Relaxed structures: P63/mmc WSe2(0001) on Pm-3m BaSnO3(100)

9 cells of WSe2(0001) on 5 of BaSnO3(100), with [1-100] along [011]; the film is strained by +2.0% and −1.8% in the plane and +0.3% along its normal. The learned potential PET-MAD placed the film on the substrate, for up to three pairs of terminations. DFT then relaxed up to 6 Å on each side of the interface, with the rest of the substrate held and the rest of the film rigid, and the same atoms of each slab alone.

The interface (25 Ba, 75 O, 72 Se, 25 Sn and 36 W atoms), relaxed in r2SCAN+rVV10:
233
Lattice="4.1233 4.1233 0 -12.3698 8.2465 0 0 0 60.48" pbc="T T F"
O -2.065 2.06 7.914
O 2.059 2.06 7.914
O -6.188 6.183 7.914
O -2.065 6.183 7.914
O -6.188 10.307 7.914
Ba -4.122 4.122 8.038
Ba 0.001 4.122 8.038
Ba -12.368 8.245 8.038
Ba -8.245 8.245 8.038
Ba -4.122 8.245 8.038
Sn -2.063 2.059 9.953
O 0 2.06 9.975
Sn 2.061 2.059 9.953
O -2.061 4.122 9.975
O 2.062 4.122 9.975
O -8.246 6.183 9.975
Sn -6.186 6.183 9.953
O -4.123 6.183 9.975
Sn -2.063 6.183 9.953
O 0 6.183 9.975
O -10.308 8.245 9.975
O -6.184 8.245 9.975
O -2.061 8.245 9.975
O -8.247 10.306 9.975
Sn -6.186 10.306 9.953
O -2.063 2.062 12.024
O 2.061 2.062 12.024
O -6.186 6.185 12.024
O -2.063 6.185 12.024
O -6.186 10.309 12.024
Ba -4.126 4.12 12.053
Ba -0.003 4.12 12.053
Ba 4.121 4.12 12.053
Ba -8.249 8.244 12.053
Ba -4.126 8.244 12.053
Sn -2.062 2.062 14.087
O 0 2.062 14.087
Sn 2.062 2.062 14.087
O -6.185 4.123 14.087
O -2.062 4.123 14.087
O 2.062 4.123 14.087
O -8.247 6.185 14.087
Sn -6.185 6.185 14.087
O -4.123 6.185 14.087
Sn -2.062 6.185 14.087
O 0 6.185 14.087
O -10.308 8.246 14.087
O -6.185 8.246 14.087
O -8.246 10.308 14.087
Sn -6.185 10.308 14.087
Ba 0 0 16.149
O -2.062 2.062 16.149
O 2.062 2.062 16.149
Ba -4.123 4.123 16.149
Ba 0 4.123 16.149
O -6.185 6.185 16.149
O -2.062 6.185 16.149
Ba -8.246 8.246 16.149
Ba -4.123 8.246 16.149
O -6.185 10.308 16.149
Sn -2.062 2.062 18.21
O 0 2.062 18.21
Sn 2.062 2.062 18.21
O -6.185 4.123 18.21
O -2.062 4.123 18.21
O 2.062 4.123 18.21
O -8.247 6.185 18.21
Sn -6.185 6.185 18.21
O -4.123 6.185 18.21
Sn -2.062 6.185 18.21
O 0 6.185 18.21
O -10.308 8.246 18.21
O -6.185 8.246 18.21
O -8.246 10.308 18.21
Sn -6.185 10.308 18.21
Ba 0 0 20.272
O -2.062 2.062 20.272
O 2.062 2.062 20.272
Ba -4.123 4.123 20.272
Ba 0 4.123 20.272
O -6.185 6.185 20.272
O -2.062 6.185 20.272
Ba -8.246 8.246 20.272
Ba -4.123 8.246 20.272
O -6.185 10.308 20.272
Sn -2.06 2.064 22.329
O 0.003 2.061 22.335
O -6.183 4.125 22.333
O -2.059 4.125 22.328
O 2.061 4.124 22.341
O -8.245 6.185 22.342
Sn -6.183 6.186 22.329
O -4.122 6.188 22.326
Sn -2.061 6.186 22.324
O 0.001 6.187 22.336
O -10.304 8.248 22.327
O -6.186 8.249 22.339
Sn -10.306 10.308 22.327
O -8.245 10.312 22.329
Sn -6.185 10.311 22.328
Ba 0.002 0.004 24.437
O -2.057 2.078 24.389
Ba -4.12 4.127 24.433
Ba 0.004 4.125 24.431
O -6.167 6.184 24.391
O -2.069 6.184 24.383
Ba -8.242 8.249 24.438
Ba -4.122 8.251 24.434
O -10.296 10.296 24.389
O -6.196 10.325 24.391
Sn -2.057 2.065 26.414
O 0.005 2.055 26.428
Sn 2.061 2.071 26.407
O -6.17 4.125 26.433
O -2.062 4.13 26.446
O 2.058 4.13 26.409
O -8.24 6.177 26.412
Sn -6.183 6.191 26.415
Sn -2.057 6.188 26.396
O 0.002 6.194 26.421
O -6.194 8.252 26.422
Sn -6.176 10.308 26.412
O -4.117 6.191 26.457
O -10.292 8.251 26.466
O -8.245 10.328 26.461
Se -1.874 1.94 29.389
Se 1.363 2.837 29.381
Se -4.153 4.229 29.355
Se -0.953 5.156 29.375
Se -6.437 6.504 29.389
Se -3.23 7.434 29.374
Se -8.731 8.81 29.366
Se -5.547 9.744 29.384
Se -7.819 12.02 29.361
W -0.495 3.308 31.024
W 2.719 4.21 31.032
W -5.985 4.661 31.039
W -2.797 5.589 31.042
W 0.403 6.521 31.037
W -8.293 6.976 31.032
W -5.074 7.885 31.027
W -10.573 9.243 31.043
W -7.387 10.182 31.043
Se -1.862 1.941 32.686
Se 1.344 2.852 32.694
Se -4.154 4.227 32.713
Se -0.948 5.141 32.7
Se -6.441 6.519 32.689
Se -3.242 7.434 32.704
Se -8.734 8.805 32.711
Se -5.53 9.727 32.693
Se -7.823 12.018 32.712
Se -0.485 3.32 35.934
Se 2.723 4.237 35.934
Se -5.982 4.695 35.934
Se -2.775 5.611 35.934
Se 0.432 6.527 35.934
Se -8.273 6.986 35.934
Se -5.066 7.902 35.934
Se -10.564 9.276 35.934
Se -7.357 10.193 35.934
W -1.85 1.955 37.599
W 1.357 2.871 37.599
W -4.141 4.245 37.599
W -0.934 5.162 37.599
W -6.431 6.536 37.599
W -3.224 7.452 37.599
W -8.722 8.827 37.599
W -5.515 9.743 37.599
W -7.806 12.034 37.599
Se -0.484 3.321 39.264
Se 2.723 4.237 39.264
Se -5.982 4.696 39.264
Se -2.775 5.612 39.264
Se 0.432 6.528 39.264
Se -8.273 6.986 39.264
Se -5.066 7.902 39.264
Se -10.563 9.277 39.264
Se -7.356 10.193 39.264
Se -1.853 1.951 42.493
Se 1.354 2.867 42.493
Se -4.144 4.242 42.493
Se -0.937 5.158 42.493
Se -6.435 6.532 42.493
Se -3.228 7.449 42.493
Se -8.726 8.823 42.493
Se -5.519 9.739 42.493
Se -7.809 12.03 42.493
W -0.488 3.317 44.157
W 2.719 4.234 44.157
W -5.985 4.692 44.157
W -2.778 5.608 44.157
W 0.429 6.524 44.157
W -8.276 6.982 44.157
W -5.069 7.899 44.157
W -10.567 9.273 44.157
W -7.36 10.189 44.157
Se -1.853 1.95 45.821
Se 1.354 2.867 45.821
Se -4.144 4.241 45.821
Se -0.937 5.157 45.821
Se -6.434 6.532 45.821
Se -3.227 7.448 45.821
Se -8.725 8.822 45.821
Se -5.518 9.739 45.821
Se -7.809 12.029 45.821
Se -0.503 3.304 49.139
Se 2.704 4.221 49.139
Se -6.001 4.679 49.139
Se -2.794 5.595 49.139
Se 0.413 6.511 49.139
Se -8.292 6.969 49.139
Se -5.085 7.886 49.139
Se -10.583 9.26 49.139
Se -7.375 10.176 49.139
W -1.867 1.94 50.799
W 1.34 2.857 50.799
W -4.158 4.231 50.799
W -0.951 5.147 50.799
W -6.449 6.522 50.799
W -3.242 7.438 50.799
W -8.739 8.813 50.799
W -5.532 9.729 50.799
W -7.823 12.02 50.799
Se -0.5 3.306 52.462
Se 2.707 4.222 52.462
Se -5.997 4.681 52.462
Se -2.79 5.597 52.462
Se 0.417 6.513 52.462
Se -8.288 6.971 52.462
Se -5.081 7.888 52.462
Se -10.579 9.262 52.462
Se -7.372 10.178 52.462

The strained slab of P63/mmc WSe2(0001) alone (72 Se and 36 W atoms), relaxed in r2SCAN+rVV10:
108
Lattice="4.1233 4.1233 0 -12.3698 8.2465 0 0 0 38.4" pbc="T T F"
Se -1.883 1.927 7.63
Se 1.325 2.843 7.63
Se -4.173 4.217 7.63
Se -0.966 5.134 7.63
Se -6.464 6.508 7.63
Se -3.257 7.424 7.63
Se -8.755 8.799 7.63
Se -5.548 9.715 7.63
Se -7.838 12.006 7.63
W -0.518 3.292 9.293
W 2.689 4.208 9.293
W -6.015 4.666 9.293
W -2.808 5.582 9.293
W 0.399 6.498 9.293
W -8.306 6.957 9.293
W -5.099 7.873 9.293
W -10.596 9.248 9.293
W -7.389 10.164 9.293
Se -1.883 1.926 10.958
Se 1.324 2.843 10.958
Se -4.173 4.217 10.958
Se -0.967 5.133 10.958
Se -6.464 6.508 10.958
Se -3.257 7.424 10.958
Se -8.755 8.798 10.958
Se -5.548 9.714 10.957
Se -7.839 12.005 10.958
Se -0.563 3.254 14.257
Se 2.644 4.17 14.257
Se -6.061 4.628 14.257
Se -2.854 5.545 14.257
Se 0.353 6.461 14.257
Se -8.352 6.919 14.257
Se -5.145 7.835 14.257
Se -10.643 9.21 14.257
Se -7.436 10.126 14.257
W -1.929 1.888 15.922
W 1.278 2.805 15.922
W -4.22 4.179 15.922
W -1.013 5.095 15.922
W -6.51 6.47 15.922
W -3.303 7.386 15.922
W -8.801 8.76 15.922
W -5.594 9.677 15.922
W -7.885 11.967 15.922
Se -0.563 3.255 17.588
Se 2.644 4.171 17.588
Se -6.061 4.629 17.588
Se -2.854 5.545 17.588
Se 0.353 6.462 17.588
Se -8.351 6.92 17.588
Se -5.145 7.836 17.588
Se -10.642 9.21 17.588
Se -7.435 10.127 17.588
Se -1.932 1.885 20.816
Se 1.275 2.801 20.816
Se -4.223 4.175 20.816
Se -1.016 5.091 20.816
Se -6.514 6.466 20.816
Se -3.307 7.382 20.816
Se -8.804 8.757 20.816
Se -5.598 9.673 20.816
Se -7.888 11.964 20.816
W -0.567 3.251 22.48
W 2.64 4.167 22.48
W -6.064 4.625 22.48
W -2.857 5.542 22.48
W 0.35 6.458 22.48
W -8.355 6.916 22.48
W -5.148 7.832 22.48
W -10.646 9.207 22.48
W -7.439 10.123 22.48
Se -1.932 1.884 24.144
Se 1.275 2.8 24.144
Se -4.223 4.175 24.144
Se -1.016 5.091 24.144
Se -6.513 6.465 24.144
Se -3.306 7.381 24.144
Se -8.804 8.756 24.144
Se -5.597 9.672 24.144
Se -7.888 11.963 24.144
Se -0.582 3.238 27.463
Se 2.625 4.154 27.463
Se -6.08 4.612 27.463
Se -2.873 5.529 27.463
Se 0.334 6.445 27.463
Se -8.371 6.903 27.463
Se -5.164 7.819 27.463
Se -10.661 9.194 27.463
Se -7.454 10.11 27.463
W -1.946 1.874 29.122
W 1.261 2.79 29.122
W -4.237 4.165 29.122
W -1.03 5.081 29.122
W -6.528 6.455 29.122
W -3.321 7.372 29.122
W -8.818 8.746 29.122
W -5.611 9.662 29.122
W -7.902 11.953 29.122
Se -0.579 3.24 30.785
Se 2.628 4.156 30.785
Se -6.076 4.614 30.785
Se -2.869 5.531 30.785
Se 0.338 6.447 30.785
Se -8.367 6.905 30.785
Se -5.16 7.821 30.785
Se -10.658 9.196 30.785
Se -7.451 10.112 30.785

The interface (25 Ba, 75 O, 72 Se, 25 Sn and 36 W atoms), relaxed in r2SCAN+rVV10:
233
Lattice="4.1233 4.1233 0 -12.3698 8.2465 0 0 0 60.48" pbc="T T F"
Sn -2.063 2.06 7.847
O -0.001 2.059 7.829
Sn 2.06 2.06 7.847
O -6.182 4.121 7.829
O -2.059 4.122 7.829
O 2.064 4.122 7.829
O -8.248 6.182 7.829
Sn -6.187 6.184 7.847
O -4.124 6.182 7.829
Sn -2.063 6.184 7.847
O -0.001 6.182 7.829
O -10.306 8.245 7.829
O -6.182 8.245 7.829
O -8.248 10.306 7.829
Sn -6.187 10.307 7.847
Ba -4.125 4.12 9.82
Ba -0.002 4.12 9.82
Ba 4.122 4.12 9.82
Ba -8.248 8.243 9.82
Ba -4.125 8.243 9.82
O -2.062 2.061 9.874
O 2.062 2.061 9.874
O -6.185 6.184 9.874
O -2.062 6.184 9.874
O -6.185 10.307 9.874
Sn -2.061 2.06 11.936
O 0.001 2.061 11.93
O -6.183 4.122 11.93
O -2.059 4.122 11.93
O 2.064 4.122 11.93
O -8.246 6.184 11.93
Sn -6.184 6.183 11.936
O -4.123 6.185 11.93
Sn -2.061 6.183 11.936
O 0.001 6.184 11.93
O -10.306 8.245 11.93
O -6.183 8.245 11.93
Sn -10.307 10.306 11.936
O -8.246 10.308 11.93
Sn -6.184 10.306 11.936
Ba 0 0 13.99
O -2.062 2.062 13.99
O 2.062 2.062 13.99
Ba -4.123 4.123 13.99
Ba 0 4.123 13.99
O -6.185 6.185 13.99
O -2.062 6.185 13.99
Ba -8.246 8.246 13.99
Ba -4.123 8.246 13.99
O -6.185 10.308 13.99
Sn -2.062 2.062 16.052
O 0 2.062 16.052
Sn 2.062 2.062 16.052
O -6.185 4.123 16.052
O -2.062 4.123 16.052
O 2.062 4.123 16.052
O -8.247 6.185 16.052
Sn -6.185 6.185 16.052
O -4.123 6.185 16.052
Sn -2.062 6.185 16.052
O 0 6.185 16.052
O -10.308 8.246 16.052
O -6.185 8.246 16.052
O -8.246 10.308 16.052
Sn -6.185 10.308 16.052
Ba 0 0 18.113
O -2.062 2.062 18.113
O 2.062 2.062 18.113
Ba -4.123 4.123 18.113
Ba 0 4.123 18.113
O -6.185 6.185 18.113
O -2.062 6.185 18.113
Ba -8.246 8.246 18.113
Ba -4.123 8.246 18.113
O -6.185 10.308 18.113
Sn -2.062 2.062 20.175
O 0 2.062 20.175
Sn 2.062 2.062 20.175
O -6.185 4.123 20.175
O -2.062 4.123 20.175
O 2.062 4.123 20.175
O -8.247 6.185 20.175
Sn -6.185 6.185 20.175
O -4.123 6.185 20.175
Sn -2.062 6.185 20.175
O 0 6.185 20.175
O -10.308 8.246 20.175
O -6.185 8.246 20.175
O -8.246 10.308 20.175
Sn -6.185 10.308 20.175
Ba 0 0.001 22.213
O -2.064 2.061 22.233
O 2.067 2.066 22.233
Ba -4.123 4.123 22.213
Ba 0 4.124 22.213
O -6.181 6.188 22.233
O -2.061 6.185 22.233
Ba -8.246 8.248 22.213
Ba -4.123 8.247 22.213
O -6.19 10.305 22.233
Sn -2.061 2.063 24.312
O 0 2.062 24.273
Sn 2.063 2.064 24.312
O -6.184 4.125 24.278
O -2.06 4.125 24.28
O 2.061 4.125 24.288
O -8.245 6.186 24.272
Sn -6.184 6.187 24.312
O -4.123 6.186 24.285
Sn -2.061 6.186 24.313
O 0.001 6.187 24.285
O -10.307 8.248 24.273
O -6.185 8.248 24.288
O -8.246 10.31 24.292
Sn -6.185 10.309 24.312
Ba 0.01 0.014 26.218
Ba -4.126 4.124 26.215
Ba -0.004 4.12 26.216
Ba -8.257 8.237 26.213
Ba -4.115 8.257 26.218
O -6.168 10.322 26.349
O -2.051 2.069 26.35
O 2.048 2.052 26.351
O -6.193 6.179 26.351
O -2.06 6.188 26.351
Se -0.349 2.407 29.447
Se -2.623 4.701 29.449
Se 0.573 5.629 29.449
Se -8.136 6.081 29.444
Se -1.721 7.902 29.446
Se -10.416 8.362 29.444
Se 2.856 3.32 29.451
Se -4.932 6.984 29.451
Se -7.207 9.29 29.45
W 0.107 0.567 31.112
W -2.185 2.858 31.116
W 1.019 3.778 31.113
W -4.474 5.147 31.113
W -1.27 6.066 31.116
W -6.768 7.441 31.114
W -3.561 8.358 31.112
W -9.057 9.73 31.114
W -5.851 10.647 31.116
Se -0.341 2.409 32.778
Se 2.863 3.328 32.777
Se -2.633 4.701 32.781
Se 0.572 5.618 32.781
Se -8.13 6.075 32.779
Se -4.924 6.991 32.777
Se -1.719 7.91 32.778
Se -10.422 8.367 32.779
Se -7.216 9.282 32.781
Se 0.098 0.565 36.033
Se -2.192 2.855 36.033
Se 1.015 3.772 36.033
Se -4.483 5.146 36.033
Se -1.276 6.062 36.033
Se -6.774 7.437 36.033
Se -3.567 8.353 36.033
Se -9.065 9.727 36.033
Se -5.858 10.644 36.033
W -0.351 2.406 37.698
W 2.856 3.322 37.698
W -2.642 4.697 37.698
W 0.565 5.613 37.698
W -8.139 6.071 37.698
W -4.932 6.987 37.698
W -1.725 7.904 37.698
W -10.43 8.362 37.698
W -7.223 9.278 37.698
Se 0.099 0.565 39.363
Se -2.192 2.856 39.363
Se 1.015 3.772 39.363
Se -4.483 5.147 39.363
Se -1.276 6.063 39.363
Se -6.774 7.438 39.363
Se -3.567 8.354 39.363
Se -9.064 9.728 39.363
Se -5.857 10.644 39.363
Se -0.354 2.402 42.592
Se 2.853 3.318 42.592
Se -2.645 4.693 42.592
Se 0.562 5.609 42.592
Se -8.143 6.067 42.592
Se -4.936 6.984 42.592
Se -1.729 7.9 42.592
Se -10.433 8.358 42.592
Se -7.226 9.274 42.592
W 0.095 0.562 44.256
W -2.196 2.852 44.256
W 1.011 3.769 44.256
W -4.486 5.143 44.256
W -1.279 6.059 44.256
W -6.777 7.434 44.256
W -3.57 8.35 44.256
W -9.068 9.724 44.256
W -5.861 10.641 44.256
Se -0.354 2.401 45.92
Se 2.853 3.318 45.92
Se -2.645 4.692 45.92
Se 0.562 5.609 45.92
Se -8.142 6.067 45.92
Se -4.935 6.983 45.92
Se -1.728 7.899 45.92
Se -10.433 8.357 45.92
Se -7.226 9.274 45.92
Se 0.079 0.548 49.239
Se -2.211 2.839 49.239
Se 0.996 3.756 49.239
Se -4.502 5.13 49.239
Se -1.295 6.046 49.239
Se -6.793 7.421 49.239
Se -3.586 8.337 49.239
Se -9.083 9.711 49.239
Se -5.876 10.628 49.239
W -0.368 2.392 50.898
W 2.839 3.308 50.898
W -2.659 4.683 50.898
W 0.548 5.599 50.898
W -8.157 6.057 50.898
W -4.95 6.973 50.898
W -1.743 7.89 50.898
W -10.447 8.348 50.898
W -7.24 9.264 50.898
Se 0.083 0.55 52.561
Se -2.207 2.841 52.561
Se 1 3.757 52.561
Se -4.498 5.132 52.561
Se -1.291 6.048 52.561
Se -6.789 7.423 52.561
Se -3.582 8.339 52.561
Se -9.08 9.713 52.561
Se -5.873 10.63 52.561
